Relaxed point defects in DyZnAsO (R-3m)

Each is one defect in a periodic cell, named by the atoms that it adds and removes. Nearby atoms may have rearranged, and its site needn't be the most stable one. Unless it was free, the lattice is the bulk crystal's, which may come from another functional.

One O vacancy (As14Dy14O13Zn14, charge +2), loosely relaxed in r2SCAN:
55
Lattice="-9.8554 -3.414 0 -7.8843 6.828 0 -1.9711 -1.138 -10.2772" pbc="T T T"
Zn -9.84 -3.412 -9.376
Zn -15.749 -0.027 -9.424
Zn -11.836 0.02 -9.365
Zn -3.955 -0.017 -9.433
Zn -13.817 3.403 -9.414
Zn -9.859 3.436 -9.434
Zn -7.896 0.018 -9.324
As -11.841 -2.273 -8.599
As -17.726 1.127 -8.599
As -13.808 1.155 -8.556
As -11.842 4.548 -8.587
As -7.876 -2.271 -8.541
As -5.889 1.13 -8.541
As -9.867 1.184 -8.544
Dy -9.853 5.691 -6.73
Dy -5.904 -1.151 -6.517
Dy -13.788 -1.145 -6.525
Dy -9.874 -1.142 -6.523
Dy -15.769 2.265 -6.525
Dy -11.829 2.288 -6.52
Dy -7.883 2.299 -6.523
O -11.838 -0.052 -5.994
O -7.893 -0.002 -6.012
O -13.752 3.423 -5.983
O -5.938 3.437 -5.993
O -9.999 -3.503 -5.849
O -3.775 -0.094 -5.836
O -9.867 3.582 -5.845
O -13.88 -1.113 -4.312
O -9.818 -1.113 -4.31
O -5.96 -1.103 -4.307
O -11.82 2.186 -4.31
O -7.888 2.231 -4.309
O -15.704 2.325 -4.314
Dy -11.86 -0.052 -3.769
Dy -7.892 0 -3.781
Dy -13.744 3.405 -3.763
Dy -5.938 3.457 -3.767
Dy -9.609 -3.277 -3.653
Dy -9.86 3.135 -3.654
Dy -4.183 0.132 -3.65
As -7.937 4.579 -1.853
As -1.975 1.065 -1.849
As -11.781 4.561 -1.84
As -7.809 -2.267 -1.705
As -13.79 1.116 -1.743
As -9.878 1.07 -1.697
As -5.968 1.186 -1.674
Zn -9.856 -1.212 -0.901
Zn -5.845 -1.105 -0.879
Zn -15.772 2.252 -0.929
Zn -11.841 2.29 -0.896
Zn -7.95 2.324 -0.879
Zn -3.915 2.259 -0.898
Zn -9.861 5.681 -0.879

One O vacancy (As14Dy14O13Zn14, charge +1, atomic moments summing to 0.5 μB), loosely relaxed in r2SCAN:
55
Lattice="-9.8554 -3.414 0 -7.8843 6.828 0 -1.9711 -1.138 -10.2772" pbc="T T T"
Zn -9.855 -3.409 -9.384
Zn -15.768 -0.009 -9.398
Zn -11.835 0.007 -9.382
Zn -7.888 0.007 -9.353
Zn -3.951 -0.008 -9.432
Zn -13.796 3.407 -9.414
Zn -9.857 3.423 -9.425
As -11.839 -2.274 -8.564
As -7.876 -2.277 -8.55
As -17.742 1.141 -8.56
As -11.826 4.557 -8.565
As -5.897 1.138 -8.541
As -13.802 1.15 -8.548
As -9.863 1.163 -8.547
Dy -9.851 5.689 -6.591
Dy -13.792 -1.141 -6.526
Dy -9.863 -1.139 -6.529
Dy -5.907 -1.146 -6.525
Dy -15.765 2.271 -6.526
Dy -11.829 2.282 -6.526
Dy -7.881 2.288 -6.526
O -11.832 -0.04 -5.988
O -7.886 -0.004 -6.002
O -13.763 3.421 -5.982
O -5.932 3.429 -5.985
O -9.912 -3.454 -5.92
O -3.866 -0.046 -5.907
O -9.867 3.485 -5.913
O -13.854 -1.122 -4.308
O -9.83 -1.121 -4.31
O -5.945 -1.116 -4.306
O -11.823 2.215 -4.309
O -7.89 2.245 -4.308
O -15.724 2.309 -4.31
Dy -11.849 -0.038 -3.769
Dy -7.889 -0.004 -3.777
Dy -13.76 3.407 -3.763
Dy -5.933 3.441 -3.765
Dy -9.707 -3.333 -3.705
Dy -4.094 0.078 -3.7
Dy -9.858 3.241 -3.702
As -1.976 1.097 -1.805
As -11.801 4.554 -1.792
As -7.91 4.567 -1.801
As -7.851 -2.279 -1.718
As -13.797 1.124 -1.733
As -9.869 1.096 -1.714
As -5.944 1.16 -1.7
Zn -9.863 -1.183 -0.891
Zn -5.88 -1.127 -0.884
Zn -15.773 2.26 -0.896
Zn -11.838 2.287 -0.889
Zn -7.918 2.306 -0.885
Zn -3.926 2.269 -0.891
Zn -9.854 5.687 -0.891

One As vacancy (As13Dy14O14Zn14, charge -3), loosely relaxed in r2SCAN:
55
Lattice="-9.8554 -3.414 0 -7.8843 6.828 0 -1.9711 -1.138 -10.2772" pbc="T T T"
Zn -9.925 -3.369 -9.336
Zn -15.647 -0.089 -9.335
Zn -11.793 -0.04 -9.322
Zn -7.869 0.163 -9.305
Zn -13.694 3.699 -9.345
Zn -9.985 3.77 -9.343
As -11.997 -2.357 -8.596
As -7.959 -2.189 -8.585
As -5.683 0.967 -8.616
As -17.625 1.13 -8.593
As -13.741 1.279 -8.604
As -9.914 1.337 -8.63
Zn -11.859 4.921 -8.525
Dy -9.895 -1.107 -6.582
Dy -7.858 2.279 -6.562
Dy -11.822 2.452 -6.572
Dy -9.869 5.699 -6.552
Dy -13.795 -1.108 -6.548
Dy -5.924 -1.122 -6.522
Dy -15.774 2.32 -6.543
O -9.834 -3.372 -6.004
O -11.832 0.008 -6.027
O -7.928 0.039 -6.023
O -13.846 3.434 -5.974
O -9.783 3.409 -5.987
O -5.923 3.439 -6.021
O -3.929 0.097 -5.932
O -9.849 -1.091 -4.355
O -11.833 2.319 -4.361
O -5.967 -1.111 -4.308
O -13.82 -1.042 -4.328
O -15.762 2.285 -4.327
O -7.857 2.262 -4.335
O -9.862 5.68 -4.348
Dy -9.883 -3.403 -3.782
Dy -11.83 0.007 -3.809
Dy -7.904 0.017 -3.79
Dy -3.925 0.031 -3.758
Dy -13.803 3.434 -3.758
Dy -9.848 3.443 -3.771
Dy -5.922 3.437 -3.781
As -1.965 1.1 -1.874
As -11.831 4.584 -1.841
As -7.892 4.584 -1.843
As -7.917 -2.261 -1.727
As -13.774 1.115 -1.719
As -9.87 1.126 -1.734
As -5.909 1.171 -1.721
Zn -5.908 -1.125 -0.902
Zn -3.83 2.206 -0.852
Zn -15.768 2.261 -0.906
Zn -11.825 2.36 -0.902
Zn -7.901 2.352 -0.931
Zn -9.983 -1.182 -0.827
Zn -9.856 5.751 -0.724

One As vacancy (As13Dy14O14Zn14, charge +1), loosely relaxed in r2SCAN:
55
Lattice="-9.8554 -3.414 0 -7.8843 6.828 0 -1.9711 -1.138 -10.2772" pbc="T T T"
Zn -9.794 -3.429 -9.376
Zn -3.945 -0.37 -9.36
Zn -11.866 -0.058 -9.389
Zn -15.741 -0.003 -9.403
Zn -7.911 0.101 -9.384
Zn -13.525 3.617 -9.381
Zn -10.159 3.574 -9.382
As -11.88 -2.386 -8.569
As -7.796 -2.214 -8.57
As -5.809 1.071 -8.566
As -9.949 1.23 -8.57
As -13.765 1.257 -8.57
As -7.976 4.491 -8.569
Dy -13.791 -1.148 -6.542
Dy -9.855 -1.146 -6.516
Dy -5.976 -1.094 -6.476
Dy -11.836 2.211 -6.483
Dy -15.762 2.28 -6.539
Dy -7.896 2.284 -6.534
Dy -9.798 5.716 -6.482
O -9.83 -3.419 -5.98
O -3.944 -0.087 -6.013
O -11.825 -0.018 -5.978
O -7.901 0.02 -5.969
O -9.938 3.448 -6.011
O -5.911 3.412 -6.003
O -13.727 3.465 -6.013
O -13.805 -1.167 -4.331
O -9.857 -1.14 -4.306
O -5.943 -1.117 -4.282
O -11.841 2.242 -4.286
O -15.73 2.282 -4.33
O -7.91 2.318 -4.327
O -9.819 5.707 -4.303
Dy -3.935 -0.023 -3.766
Dy -13.794 3.419 -3.771
Dy -9.879 3.425 -3.761
Dy -5.91 3.401 -3.778
Dy -9.833 -3.409 -3.738
Dy -11.831 -0.032 -3.741
Dy -7.904 0.017 -3.727
As -7.87 -2.284 -1.717
As -13.795 1.126 -1.728
As -9.868 1.125 -1.727
As -5.915 1.147 -1.734
As -1.975 1.101 -1.721
As -11.8 4.567 -1.721
As -7.911 4.557 -1.723
Zn -9.866 -1.154 -0.889
Zn -5.896 -1.124 -0.889
Zn -15.774 2.257 -0.891
Zn -11.833 2.298 -0.892
Zn -7.891 2.282 -0.89
Zn -3.921 2.268 -0.884
Zn -9.848 5.693 -0.818

One As vacancy (As13Dy14O14Zn14, charge -1), loosely relaxed in r2SCAN:
55
Lattice="-9.8554 -3.414 0 -7.8843 6.828 0 -1.9711 -1.138 -10.2772" pbc="T T T"
Zn -3.947 -0.312 -9.476
Zn -10.113 3.539 -9.524
Zn -15.713 0.042 -9.394
Zn -11.94 -0.043 -9.365
Zn -7.929 0.047 -9.355
Zn -9.748 -3.405 -9.34
As -11.894 -2.396 -8.611
As -7.713 -2.253 -8.564
As -5.822 1.081 -8.607
As -9.965 1.218 -8.609
As -13.764 1.356 -8.569
Zn -12.475 4.167 -8.639
As -8.003 4.489 -8.608
Dy -9.864 -1.178 -6.554
Dy -13.815 -1.134 -6.554
Dy -5.946 -1.163 -6.475
Dy -15.797 2.278 -6.516
Dy -11.882 2.256 -6.472
Dy -7.922 2.254 -6.533
Dy -9.947 5.635 -6.53
O -9.887 -3.433 -6.008
O -11.837 -0.071 -5.997
O -7.94 0.003 -5.998
O -3.971 -0.012 -5.987
O -9.896 3.375 -5.987
O -5.954 3.401 -6.019
O -13.886 3.367 -5.878
O -9.879 5.677 -4.359
O -9.855 -1.154 -4.335
O -13.844 -1.117 -4.336
O -5.968 -1.123 -4.285
O -15.821 2.242 -4.302
O -11.859 2.227 -4.283
O -7.903 2.247 -4.331
Dy -9.888 -3.447 -3.773
Dy -11.843 -0.043 -3.771
Dy -7.924 -0.008 -3.758
Dy -3.966 -0.031 -3.752
Dy -9.91 3.409 -3.751
Dy -5.946 3.391 -3.779
Dy -13.822 3.404 -3.703
As -1.989 1.104 -1.835
As -7.911 4.535 -1.842
As -11.808 4.569 -1.829
As -7.866 -2.275 -1.701
As -13.775 1.136 -1.717
As -9.905 1.123 -1.73
As -5.935 1.109 -1.725
Zn -9.887 -1.164 -0.937
Zn -15.799 2.242 -0.944
Zn -7.911 2.275 -0.937
Zn -3.941 2.261 -0.933
Zn -5.81 -1.181 -0.816
Zn -11.831 2.401 -0.832
Zn -9.89 5.665 -0.834

One As vacancy (As13Dy14O14Zn14, charge -2, atomic moments summing to 0.6 μB), relaxed in r2SCAN:
55
Lattice="-9.8554 -3.414 0 -7.8843 6.828 0 -1.9711 -1.138 -10.2772" pbc="T T T"
Zn -13.666 3.638 -9.472
Zn -15.682 -0.065 -9.353
Zn -10.024 3.665 -9.426
Zn -9.874 -3.357 -9.334
Zn -11.83 -0.06 -9.332
Zn -7.865 0.17 -9.328
As -11.974 -2.386 -8.583
As -7.877 -2.181 -8.597
As -5.696 0.99 -8.595
As -17.71 1.122 -8.594
As -13.751 1.291 -8.604
As -9.932 1.308 -8.617
Zn -11.864 5.028 -8.574
Dy -9.882 -1.113 -6.569
Dy -7.864 2.281 -6.556
Dy -13.788 -1.105 -6.542
Dy -5.909 -1.103 -6.489
Dy -15.776 2.319 -6.537
Dy -11.826 2.406 -6.532
Dy -9.876 5.705 -6.514
O -9.829 -3.373 -6
O -11.823 0.019 -6.021
O -7.916 0.039 -6.014
O -13.824 3.444 -5.98
O -9.815 3.411 -5.988
O -5.927 3.447 -6.025
O -3.924 0.104 -5.911
O -9.846 -1.093 -4.351
O -5.954 -1.105 -4.291
O -13.823 -1.037 -4.324
O -15.757 2.293 -4.326
O -11.837 2.309 -4.335
O -7.864 2.273 -4.33
O -9.852 5.682 -4.328
Dy -9.879 -3.39 -3.777
Dy -11.829 0.002 -3.796
Dy -7.903 0.021 -3.782
Dy -13.808 3.436 -3.76
Dy -9.848 3.435 -3.767
Dy -5.919 3.441 -3.787
Dy -3.92 0.047 -3.737
As -1.964 1.113 -1.864
As -11.83 4.582 -1.835
As -7.899 4.58 -1.82
As -7.917 -2.26 -1.725
As -13.782 1.111 -1.715
As -9.867 1.116 -1.727
As -5.902 1.186 -1.72
Zn -5.924 -1.109 -0.932
Zn -15.764 2.271 -0.912
Zn -11.825 2.338 -0.93
Zn -7.904 2.33 -0.925
Zn -9.973 -1.19 -0.812
Zn -3.821 2.212 -0.826
Zn -9.862 5.761 -0.776

One Dy vacancy (As14Dy13O14Zn14, charge -3), relaxed in r2SCAN:
55
Lattice="-9.8554 -3.414 0 -7.8843 6.828 0 -1.9711 -1.138 -10.2772" pbc="T T T"
Zn -7.89 -0.013 -9.466
Zn -15.825 0.029 -9.385
Zn -11.839 -0.036 -9.417
Zn -13.757 3.437 -9.412
Zn -9.898 -3.43 -9.32
Zn -3.923 -0.015 -9.317
Zn -9.863 3.441 -9.318
As -7.88 -2.27 -8.624
As -13.803 1.148 -8.586
As -9.855 1.128 -8.621
As -5.935 1.144 -8.603
As -11.833 -2.267 -8.505
As -17.761 1.154 -8.476
As -11.825 4.561 -8.497
Dy -13.812 -1.134 -6.515
Dy -9.838 -1.108 -6.515
Dy -5.947 -1.135 -6.513
Dy -15.759 2.297 -6.519
Dy -11.822 2.257 -6.52
Dy -7.87 2.254 -6.511
O -11.829 0.027 -5.988
O -7.885 0.003 -5.981
O -13.822 3.389 -5.989
O -5.879 3.402 -5.987
O -9.443 -3.156 -5.92
O -4.359 0.222 -5.922
O -9.847 2.946 -5.932
O -5.983 -1.22 -4.283
O -13.734 -1.074 -4.279
O -9.894 -1.047 -4.28
O -15.751 2.197 -4.281
O -11.913 2.294 -4.287
O -7.794 2.276 -4.281
O -9.846 5.7 -4.227
Dy -9.852 3.473 -3.857
Dy -9.902 -3.433 -3.843
Dy -11.823 0.037 -3.757
Dy -7.889 -0.004 -3.751
Dy -3.89 -0.035 -3.849
Dy -13.839 3.391 -3.761
Dy -5.881 3.395 -3.761
As -5.89 1.107 -1.793
As -9.847 1.168 -1.779
As -11.822 4.545 -1.781
As -7.928 -2.293 -1.727
As -13.798 1.14 -1.728
As -1.956 1.135 -1.718
As -7.874 4.569 -1.724
Zn -5.922 -1.172 -0.921
Zn -11.823 2.291 -0.889
Zn -7.859 2.291 -0.919
Zn -3.927 2.274 -0.89
Zn -9.863 -1.094 -0.824
Zn -15.764 2.277 -0.804
Zn -9.863 5.685 -0.832

One Zn vacancy (As14Dy14O14Zn13, charge -2), loosely relaxed in r2SCAN:
55
Lattice="-9.8554 -3.414 0 -7.8843 6.828 0 -1.9711 -1.138 -10.2772" pbc="T T T"
Zn -3.938 -0.145 -9.505
Zn -13.684 3.49 -9.492
Zn -9.979 3.477 -9.503
Zn -9.859 -3.407 -9.383
Zn -15.769 -0.003 -9.382
Zn -11.84 0.002 -9.386
Zn -7.89 0.001 -9.38
As -11.862 -2.283 -8.561
As -7.859 -2.284 -8.554
As -17.768 1.125 -8.562
As -5.877 1.123 -8.564
As -13.803 1.186 -8.554
As -9.863 1.173 -8.56
As -11.824 4.551 -8.409
Dy -13.8 -1.125 -6.507
Dy -9.854 -1.143 -6.536
Dy -5.883 -1.148 -6.517
Dy -15.766 2.287 -6.508
Dy -11.822 2.297 -6.506
Dy -7.882 2.276 -6.525
Dy -9.877 5.681 -6.535
O -9.846 -3.413 -5.975
O -11.82 -0.024 -5.963
O -7.886 -0.003 -5.978
O -5.924 3.418 -5.963
O -3.943 0.033 -5.943
O -13.809 3.4 -5.933
O -9.823 3.389 -5.943
O -13.802 -1.121 -4.289
O -9.843 -1.134 -4.311
O -5.917 -1.134 -4.298
O -15.78 2.269 -4.289
O -11.823 2.281 -4.292
O -7.872 2.259 -4.299
O -9.859 5.688 -4.339
Dy -7.882 -0.011 -3.755
Dy -9.874 -3.434 -3.73
Dy -11.823 -0.036 -3.717
Dy -3.92 -0.005 -3.71
Dy -13.772 3.421 -3.701
Dy -9.855 3.422 -3.711
Dy -5.937 3.424 -3.711
As -7.897 -2.29 -1.721
As -1.963 1.04 -1.749
As -13.787 1.125 -1.723
As -9.846 1.138 -1.727
As -5.907 1.106 -1.716
As -11.738 4.597 -1.731
As -7.96 4.579 -1.737
Zn -5.872 -1.205 -0.934
Zn -9.915 -1.147 -0.94
Zn -15.811 2.225 -0.936
Zn -3.877 2.244 -0.944
Zn -11.832 2.338 -0.938
Zn -7.856 2.321 -0.94

One interstitial O atom (As14Dy14O15Zn14, charge -2), loosely relaxed in r2SCAN:
57
Lattice="-9.8554 -3.414 0 -7.8843 6.828 0 -1.9711 -1.138 -10.2772" pbc="T T T"
Zn -3.949 0.012 -9.453
Zn -9.835 -3.418 -9.417
Zn -15.78 -0.001 -9.395
Zn -11.843 -0.027 -9.416
Zn -7.904 0.024 -9.422
Zn -13.824 3.413 -9.394
Zn -9.856 3.389 -9.448
As -11.824 -2.305 -8.577
As -7.878 -2.245 -8.56
As -17.769 1.141 -8.559
As -9.889 1.145 -8.559
As -5.911 1.123 -8.561
As -13.791 1.157 -8.557
As -11.83 4.557 -8.619
Dy -5.767 -1.219 -6.466
Dy -13.775 -1.073 -6.532
Dy -9.857 -1.135 -6.536
Dy -7.843 2.229 -6.531
Dy -15.835 2.263 -6.533
Dy -11.824 2.464 -6.467
Dy -10.004 5.61 -6.461
O -13.951 3.338 -6.051
O -9.822 -3.38 -6.005
O -11.81 -0.05 -6.007
O -7.927 0.008 -6.004
O -3.934 0.169 -6.046
O -9.717 3.324 -6.044
O -5.917 3.412 -6.004
O -11.827 4.554 -5.173
O -13.818 -1.1 -4.313
O -9.855 -1.134 -4.314
O -6.057 -1.046 -4.282
O -11.841 2.109 -4.284
O -15.783 2.251 -4.313
O -7.856 2.279 -4.312
O -9.705 5.771 -4.278
Dy -3.95 -0.177 -3.861
Dy -13.662 3.49 -3.863
Dy -10.002 3.496 -3.858
Dy -9.79 -3.397 -3.789
Dy -11.849 -0.064 -3.792
Dy -7.931 0.049 -3.788
Dy -5.913 3.412 -3.783
As -7.851 -2.279 -1.758
As -9.867 1.149 -1.758
As -5.889 1.134 -1.762
As -1.981 1.128 -1.767
As -7.887 4.523 -1.763
As -13.799 1.163 -1.743
As -11.83 4.55 -1.716
Zn -9.842 -1.139 -0.927
Zn -5.911 -1.111 -0.877
Zn -15.783 2.281 -0.897
Zn -11.825 2.272 -0.876
Zn -7.874 2.252 -0.898
Zn -3.936 2.302 -0.899
Zn -9.836 5.694 -0.936

One interstitial As atom (As15Dy14O14Zn14, charge +1), loosely relaxed in r2SCAN:
57
Lattice="-9.8554 -3.414 0 -7.8843 6.828 0 -1.9711 -1.138 -10.2772" pbc="T T T"
Zn -11.788 0.132 -9.555
Zn -9.722 -3.233 -9.469
Zn -15.619 -0.044 -9.524
Zn -4.173 0.09 -9.464
Zn -9.838 3.211 -9.47
Zn -13.945 3.304 -9.509
Zn -7.883 -0.005 -9.441
As -9.847 5.717 -9.108
As -11.901 -2.07 -8.559
As -17.545 1.092 -8.583
As -12.031 4.455 -8.601
As -7.844 -2.24 -8.501
As -13.75 1.093 -8.544
As -9.827 1.081 -8.494
As -6.007 1.185 -8.497
Dy -9.86 -1.152 -6.483
Dy -13.825 -1.135 -6.494
Dy -5.908 -1.126 -6.498
Dy -15.76 2.285 -6.488
Dy -11.831 2.265 -6.512
Dy -7.897 2.281 -6.493
Dy -9.85 5.678 -6.38
O -11.838 -0.013 -5.97
O -7.893 -0.009 -5.969
O -3.922 -0.019 -5.961
O -13.8 3.406 -5.972
O -9.856 3.432 -5.965
O -5.923 3.422 -5.971
O -9.869 -3.434 -5.947
O -13.824 -1.146 -4.293
O -9.862 -1.149 -4.28
O -5.916 -1.129 -4.3
O -15.778 2.287 -4.28
O -11.823 2.269 -4.31
O -7.882 2.273 -4.292
O -9.852 5.694 -4.174
Dy -11.848 -0.01 -3.768
Dy -7.883 -0.008 -3.765
Dy -13.791 3.412 -3.767
Dy -5.923 3.415 -3.762
Dy -9.852 -3.411 -3.714
Dy -3.954 0.001 -3.736
Dy -9.862 3.393 -3.736
As -13.78 1.128 -1.793
As -9.853 1.145 -1.795
As -11.852 4.52 -1.779
As -7.869 -2.257 -1.742
As -5.919 1.123 -1.74
As -2.01 1.142 -1.739
As -7.874 4.532 -1.732
Zn -9.877 -1.117 -0.962
Zn -5.883 -1.129 -0.915
Zn -15.729 2.279 -0.938
Zn -11.82 2.261 -0.929
Zn -7.872 2.251 -0.935
Zn -3.982 2.3 -0.936
Zn -9.887 5.669 -0.942

One interstitial As atom (As15Dy14O14Zn14, charge +3), relaxed in r2SCAN:
57
Lattice="-9.8554 -3.414 0 -7.8843 6.828 0 -1.9711 -1.138 -10.2772" pbc="T T T"
As -11.816 2.336 -9.845
Zn -15.747 -0.047 -9.483
Zn -4.011 0.018 -9.506
Zn -7.872 0.097 -9.505
Zn -9.861 -3.371 -9.396
Zn -11.858 -0.25 -9.323
Zn -14.086 3.576 -9.334
Zn -9.609 3.614 -9.329
As -13.819 1.192 -8.57
As -9.88 1.197 -8.556
As -11.883 -2.41 -8.465
As -8.024 -2.095 -8.466
As -17.559 1.221 -8.475
As -5.917 1.153 -8.523
As -11.845 4.561 -8.547
Dy -13.803 -1.122 -6.489
Dy -5.947 -1.092 -6.47
Dy -7.87 2.336 -6.462
Dy -9.895 -1.098 -6.443
Dy -11.827 2.327 -6.401
Dy -15.767 2.362 -6.438
Dy -9.83 5.704 -6.435
O -3.95 -0.017 -5.974
O -15.742 0.051 -5.964
O -11.848 0.062 -5.964
O -7.917 0.07 -5.96
O -9.864 -3.363 -5.916
O -9.853 3.439 -5.941
O -13.787 3.453 -5.944
O -13.793 -1.129 -4.298
O -9.871 -1.072 -4.254
O -5.942 -1.091 -4.272
O -15.772 2.334 -4.251
O -7.885 2.345 -4.252
O -11.817 2.336 -4.223
O -9.848 5.706 -4.233
Dy -3.95 0.027 -3.768
Dy -5.895 3.447 -3.763
Dy -9.845 -3.354 -3.713
Dy -11.847 0.038 -3.746
Dy -7.894 0.046 -3.748
Dy -13.821 3.474 -3.721
Dy -9.848 3.45 -3.726
As -11.834 -2.16 -1.761
As -13.859 1.143 -1.764
As -5.843 1.144 -1.775
As -7.884 -2.217 -1.716
As -9.844 1.137 -1.635
As -11.876 4.61 -1.647
As -7.825 4.627 -1.643
Zn -7.777 2.276 -1.07
Zn -9.855 5.833 -1.097
Zn -11.918 2.264 -1.037
Zn -3.948 2.321 -0.864
Zn -9.841 -1.159 -0.828
Zn -5.978 -1.059 -0.836
Zn -15.696 2.387 -0.836

One interstitial As atom (As15Dy14O14Zn14, charge -1), loosely relaxed in r2SCAN:
57
Lattice="-9.8554 -3.414 0 -7.8843 6.828 0 -1.9711 -1.138 -10.2772" pbc="T T T"
Zn -9.931 -3.406 -9.527
Zn -7.879 -0.038 -9.47
Zn -3.978 -0.011 -9.467
Zn -15.891 0.072 -9.458
Zn -10.041 3.278 -9.476
Zn -13.89 3.439 -9.473
Zn -11.887 -0.004 -9.351
As -8.114 4.514 -8.786
As -5.927 1.165 -8.653
As -11.907 -2.294 -8.591
As -7.965 -2.308 -8.634
As -11.927 4.528 -8.598
As -9.865 1.06 -8.539
As -13.925 1.219 -8.429
Dy -7.856 2.037 -6.556
Dy -9.903 -1.192 -6.548
Dy -5.827 -1.158 -6.52
Dy -13.799 -1.013 -6.516
Dy -16.597 1.888 -6.521
Dy -11.433 2.351 -6.445
Dy -10.187 5.669 -6.447
As -14.109 2.614 -6.243
O -10.17 -3.336 -6.032
O -7.886 -0.144 -6.027
O -11.767 -0.032 -6.021
O -4.065 0.218 -6.047
O -6.033 3.145 -6.048
O -9.476 3.484 -6.048
O -11.865 4.462 -5.331
O -16.763 1.74 -4.409
O -13.794 -1.085 -4.306
O -9.882 -1.108 -4.319
O -5.98 -1.043 -4.294
O -7.912 2.107 -4.297
O -11.417 2.129 -4.241
O -9.914 5.837 -4.239
Dy -10.017 -3.379 -3.77
Dy -7.927 -0.072 -3.786
Dy -11.819 -0.008 -3.807
Dy -3.993 0.013 -3.835
Dy -6.006 3.293 -3.809
Dy -9.716 3.532 -3.839
Dy -13.243 3.618 -3.815
As -7.865 -2.321 -1.892
As -5.917 1.125 -1.772
As -13.799 1.206 -1.844
As -2.002 1.18 -1.761
As -7.935 4.491 -1.697
As -11.74 4.612 -1.717
As -9.894 1.153 -1.602
Zn -15.814 2.263 -1.046
Zn -3.966 2.347 -0.951
Zn -9.827 -1.154 -0.917
Zn -5.956 -1.156 -0.933
Zn -7.875 2.22 -0.879
Zn -11.873 2.341 -0.9
Zn -9.793 5.78 -0.863

One interstitial As atom (As15Dy14O14Zn14, charge -3), relaxed in r2SCAN:
57
Lattice="-9.8554 -3.414 0 -7.8843 6.828 0 -1.9711 -1.138 -10.2772" pbc="T T T"
Zn -13.745 3.432 -9.573
Zn -15.747 0.006 -9.542
Zn -9.871 -3.413 -9.383
Zn -7.9 -0.056 -9.42
Zn -11.835 -0.008 -9.387
Zn -9.927 3.455 -9.4
Zn -3.973 -0.067 -9.341
As -17.728 1.104 -8.661
As -13.822 1.167 -8.667
As -5.937 1.171 -8.653
As -7.84 -2.335 -8.569
As -9.843 1.17 -8.576
As -11.875 -2.285 -8.498
As -11.874 4.52 -8.377
Dy -13.895 -1.067 -6.457
Dy -9.859 -1.134 -6.549
Dy -6.093 -0.997 -6.53
Dy -15.793 2.148 -6.46
Dy -11.877 2.063 -6.527
Dy -7.759 2.318 -6.455
Dy -9.635 5.757 -6.517
O -9.639 -3.326 -6.096
O -11.87 -0.214 -6.093
O -8.063 0.142 -6.101
O -5.907 3.411 -6.016
O -5.167 0.645 -5.552
O -13.763 2.063 -5.559
O -8.683 4.14 -5.548
As -11.834 4.553 -5.155
O -7.106 -1.872 -4.783
O -2.01 0.227 -4.771
O -10.593 1.624 -4.78
O -9.867 -1.133 -4.308
O -13.76 -0.922 -4.229
O -7.705 2.138 -4.222
O -15.995 2.186 -4.226
Dy -9.832 -3.283 -3.861
Dy -11.734 -0.073 -3.866
Dy -8.017 -0.039 -3.87
Dy -3.894 0.215 -3.797
Dy -9.684 3.271 -3.793
Dy -14.024 3.351 -3.807
Dy -5.91 3.412 -3.774
As -11.779 4.59 -1.944
As -13.745 1.151 -1.828
As -7.926 4.609 -1.753
As -7.897 -2.238 -1.666
As -9.835 1.104 -1.676
As -5.935 1.108 -1.745
As -1.952 1.115 -1.656
Zn -11.793 2.348 -0.985
Zn -5.843 -1.176 -0.924
Zn -15.75 2.278 -0.946
Zn -7.871 2.33 -0.897
Zn -3.946 2.289 -0.944
Zn -9.881 -1.142 -0.782
Zn -9.902 5.676 -0.753

One interstitial As atom (As15Dy14O14Zn14, charge +2, atomic moments summing to 0.6 μB), relaxed in r2SCAN:
57
Lattice="-9.8554 -3.414 0 -7.8843 6.828 0 -1.9711 -1.138 -10.2772" pbc="T T T"
Zn -9.643 -3.232 -9.451
Zn -15.675 -0.006 -9.528
Zn -7.887 -0.007 -9.45
Zn -11.84 0.06 -9.534
Zn -13.876 3.305 -9.518
Zn -4.232 0.098 -9.439
Zn -9.863 3.145 -9.439
As -9.842 5.714 -9.359
As -11.954 4.5 -8.571
As -11.87 -2.187 -8.527
As -7.769 -2.236 -8.502
As -9.863 1.018 -8.487
As -17.638 1.122 -8.55
As -13.776 1.104 -8.538
As -6.04 1.229 -8.494
Dy -9.842 -1.159 -6.465
Dy -13.832 -1.129 -6.49
Dy -5.909 -1.109 -6.474
Dy -15.755 2.296 -6.479
Dy -11.832 2.254 -6.5
Dy -7.913 2.275 -6.473
Dy -9.853 5.691 -6.408
O -9.862 -3.431 -5.956
O -11.835 -0.032 -5.977
O -7.892 -0.002 -5.952
O -3.925 -0.008 -5.968
O -13.787 3.415 -5.971
O -9.868 3.433 -5.976
O -5.937 3.432 -5.971
O -9.857 -1.157 -4.266
O -13.828 -1.135 -4.293
O -5.909 -1.122 -4.286
O -15.774 2.295 -4.272
O -11.821 2.26 -4.305
O -7.896 2.282 -4.281
O -9.848 5.699 -4.218
Dy -11.843 -0.013 -3.771
Dy -13.784 3.416 -3.767
Dy -5.929 3.418 -3.761
Dy -9.851 -3.417 -3.725
Dy -7.879 -0.001 -3.747
Dy -3.953 0.012 -3.744
Dy -9.867 3.403 -3.748
As -13.771 1.133 -1.786
As -9.861 1.154 -1.775
As -11.846 4.522 -1.779
As -7.846 -2.251 -1.717
As -5.917 1.138 -1.748
As -2.015 1.145 -1.713
As -7.874 4.518 -1.7
Zn -9.866 -1.106 -1.005
Zn -15.72 2.268 -0.974
Zn -9.894 5.663 -0.968
Zn -5.856 -1.102 -0.921
Zn -7.875 2.228 -0.912
Zn -11.824 2.269 -0.916
Zn -3.994 2.311 -0.93
